Relaxed surfaces of MgZnO2 (P3m1)

Miller indices refer to the conventional cell with roughly a = 3.3 Å, c = 5.1 Å. A slab's termination, or an adsorbate's site, needn't be the most stable one. Unless it was free, the lattice is the bulk crystal's, which may come from another functional.

A (10-10) slab (6 Mg, 12 O and 6 Zn atoms), relaxed in r2SCAN with the first 8 atoms held:
24
Lattice="3.2613 0 0 0 5.1276 0 0 0 29.3832" pbc="T T F"
Mg 0 0.002 12.809
O 0 3.145 12.809
O 1.631 0.555 13.75
Zn 1.631 2.535 13.75
Mg 1.631 0.002 15.633
O 1.631 3.145 15.633
O 0 0.555 16.575
Zn 0 2.535 16.575
O 0 3.116 7.179
Mg 0 4.992 7.372
Zn 1.631 2.545 8.029
O 1.631 0.54 8.099
O 1.631 3.145 9.979
Mg 1.631 5.125 10.018
O 0 0.559 10.924
Zn 0 2.548 10.912
Mg 0 0.013 18.475
O 0 3.157 18.45
Zn 1.631 2.522 19.343
O 1.631 0.564 19.402
O 1.631 3.184 21.25
Mg 1.631 0.009 21.352
Zn 0 2.403 21.892
O 0 0.59 22.141

A (11-20) slab (7 Mg, 14 O and 7 Zn atoms), relaxed in r2SCAN:
28
Lattice="5.1276 0 0 0 5.6487 0 0 0 24.1039" pbc="T T F"
O 3.17 0.027 7.151
O 0.597 3.776 7.201
Mg 5.059 5.548 7.246
Zn 2.435 3.975 7.442
Zn 2.55 0.95 8.748
O 0.566 0.921 8.77
Mg 0.01 2.798 8.758
O 3.165 2.818 8.81
O 0.561 3.74 10.417
Zn 2.538 3.762 10.449
Mg 0.012 5.629 10.416
O 3.151 5.643 10.411
O 0.563 0.917 12.052
Zn 2.545 0.92 12.052
Mg 0.012 2.801 12.052
O 3.157 2.804 12.052
O 0.561 3.74 13.687
Zn 2.538 3.762 13.655
Mg 0.012 5.629 13.688
O 3.151 5.643 13.693
O 0.566 0.921 15.334
Mg 0.01 2.798 15.346
O 3.165 2.818 15.294
Zn 2.55 0.95 15.356
Zn 2.435 3.975 16.662
O 0.597 3.776 16.903
Mg 5.059 5.548 16.858
O 3.17 0.027 16.953
